Relaxed structures: P63/mmc Tm(10-11) on P63/mmc Ru(10-11)

3 cells of Tm(10-11) on 5 of Ru(10-11), with [11-2-3] along [1-10-1]; the film is strained by +2.3% and −4.2% in the plane and +0.7% along its normal. The learned potential PET-MAD placed the film on the substrate, for up to three pairs of terminations. DFT then relaxed up to 6 Å on each side of the interface, with the rest of the substrate held and the rest of the film rigid, and the same atoms of each slab alone.

The interface (Ru60Tm30), relaxed in r2SCAN+rVV10:
90
Lattice="-4.0487 -4.8653 0 9.4471 -4.8653 0 0 0 38.4" pbc="T T F"
Ru -2.7 -5.038 7.114
Ru -0.001 -5.038 7.114
Ru 2.698 -5.038 7.114
Ru 5.397 -5.038 7.114
Ru 8.096 -5.038 7.114
Ru 1.349 -7.259 7.399
Ru 4.049 -7.259 7.399
Ru 6.748 -7.259 7.399
Ru 0 -2.393 7.399
Ru 2.699 -2.393 7.399
Ru 5.396 -8.813 9.07
Ru -1.352 -3.947 9.07
Ru 1.348 -3.947 9.07
Ru 4.047 -3.947 9.07
Ru 6.746 -3.947 9.07
Ru 0 -6.187 9.374
Ru 2.699 -6.187 9.374
Ru 5.398 -6.187 9.374
Ru 8.097 -6.187 9.374
Ru 1.349 -1.321 9.374
Ru 4.048 -7.674 11.124
Ru 6.747 -7.674 11.124
Ru -0.001 -2.808 11.124
Ru 2.699 -2.808 11.124
Ru 5.398 -2.808 11.124
Ru -1.35 -5.054 11.46
Ru 1.349 -5.054 11.46
Ru 4.048 -5.054 11.46
Ru 6.747 -5.054 11.46
Ru -0.001 -0.189 11.46
Ru 2.695 -6.549 13.141
Ru 5.402 -6.557 13.156
Ru -0.001 -6.544 13.159
Ru -1.346 -1.688 13.18
Ru 1.351 -1.679 13.169
Ru 4.059 -8.797 13.491
Ru -2.694 -3.937 13.512
Ru 0.003 -3.93 13.508
Ru 2.7 -3.928 13.495
Ru 5.397 -3.938 13.49
Ru -1.348 -5.403 15.233
Ru 1.352 -5.392 15.2
Ru 4.045 -5.404 15.188
Ru 6.756 -5.423 15.17
Ru -0.012 -0.543 15.209
Ru 2.715 -7.664 15.506
Ru 4.031 -2.801 15.536
Ru 5.392 -7.659 15.579
Ru -1.342 -2.821 15.612
Ru 1.349 -2.764 15.609
Ru 5.428 -4.354 17.155
Ru 8.072 -4.303 17.239
Ru -2.754 -4.352 17.266
Ru 0.063 -4.295 17.294
Ru 2.706 -4.265 17.295
Ru 1.373 -6.638 17.463
Ru 3.975 -6.489 17.499
Ru 6.726 -6.577 17.584
Ru -0.053 -1.679 17.609
Ru 2.793 -1.656 17.597
Tm 4.983 -7.613 19.548
Tm -1.4 -4.043 19.533
Tm 4.533 -3.959 19.593
Tm 1.706 -5.656 19.707
Tm 1.436 -2.396 19.762
Tm 7.72 -5.588 19.897
Tm -0.371 -6.298 22.338
Tm 2.749 -7.91 22.371
Tm -3.494 -4.66 22.404
Tm 5.572 -6.115 22.696
Tm 2.449 -4.46 22.733
Tm -0.704 -2.862 22.724
Tm 7.824 -5.194 24.983
Tm 4.675 -3.572 24.983
Tm 1.526 -1.951 24.983
Tm 6.524 -8.265 25.424
Tm 3.375 -6.644 25.424
Tm 0.226 -5.022 25.424
Tm 5.646 -5.734 27.834
Tm 2.497 -4.112 27.834
Tm -0.652 -2.491 27.834
Tm 4.371 -8.804 28.295
Tm 1.222 -7.182 28.295
Tm -1.927 -5.56 28.295
Tm 6.615 -7.845 30.529
Tm 3.466 -6.223 30.529
Tm 0.317 -4.601 30.529
Tm 6.329 -4.453 30.993
Tm 3.18 -2.832 30.993
Tm 0.031 -1.21 30.993

The strained slab of P63/mmc Tm(10-11) alone (Tm30), relaxed in r2SCAN+rVV10:
30
Lattice="-4.0487 -4.8653 0 9.4471 -4.8653 0 0 0 25.6" pbc="T T F"
Tm 4.875 -7.292 7.305
Tm 1.723 -5.672 7.302
Tm -1.426 -4.05 7.301
Tm 7.718 -5.58 7.734
Tm 4.567 -3.959 7.737
Tm 1.419 -2.337 7.736
Tm 2.771 -7.872 9.87
Tm -0.379 -6.251 9.871
Tm -3.528 -4.629 9.871
Tm 5.536 -6.069 10.318
Tm 2.386 -4.449 10.317
Tm -0.764 -2.827 10.316
Tm 7.831 -5.144 12.583
Tm 4.682 -3.522 12.583
Tm 1.533 -1.901 12.583
Tm 6.53 -8.215 13.023
Tm 3.381 -6.594 13.023
Tm 0.232 -4.972 13.023
Tm 5.653 -5.684 15.434
Tm 2.504 -4.062 15.434
Tm -0.645 -2.441 15.434
Tm 4.377 -8.754 15.894
Tm 1.228 -7.132 15.894
Tm -1.921 -5.51 15.894
Tm 6.621 -7.795 18.128
Tm 3.472 -6.173 18.128
Tm 0.323 -4.551 18.128
Tm 6.335 -4.403 18.592
Tm 3.186 -2.781 18.592
Tm 0.037 -1.16 18.592
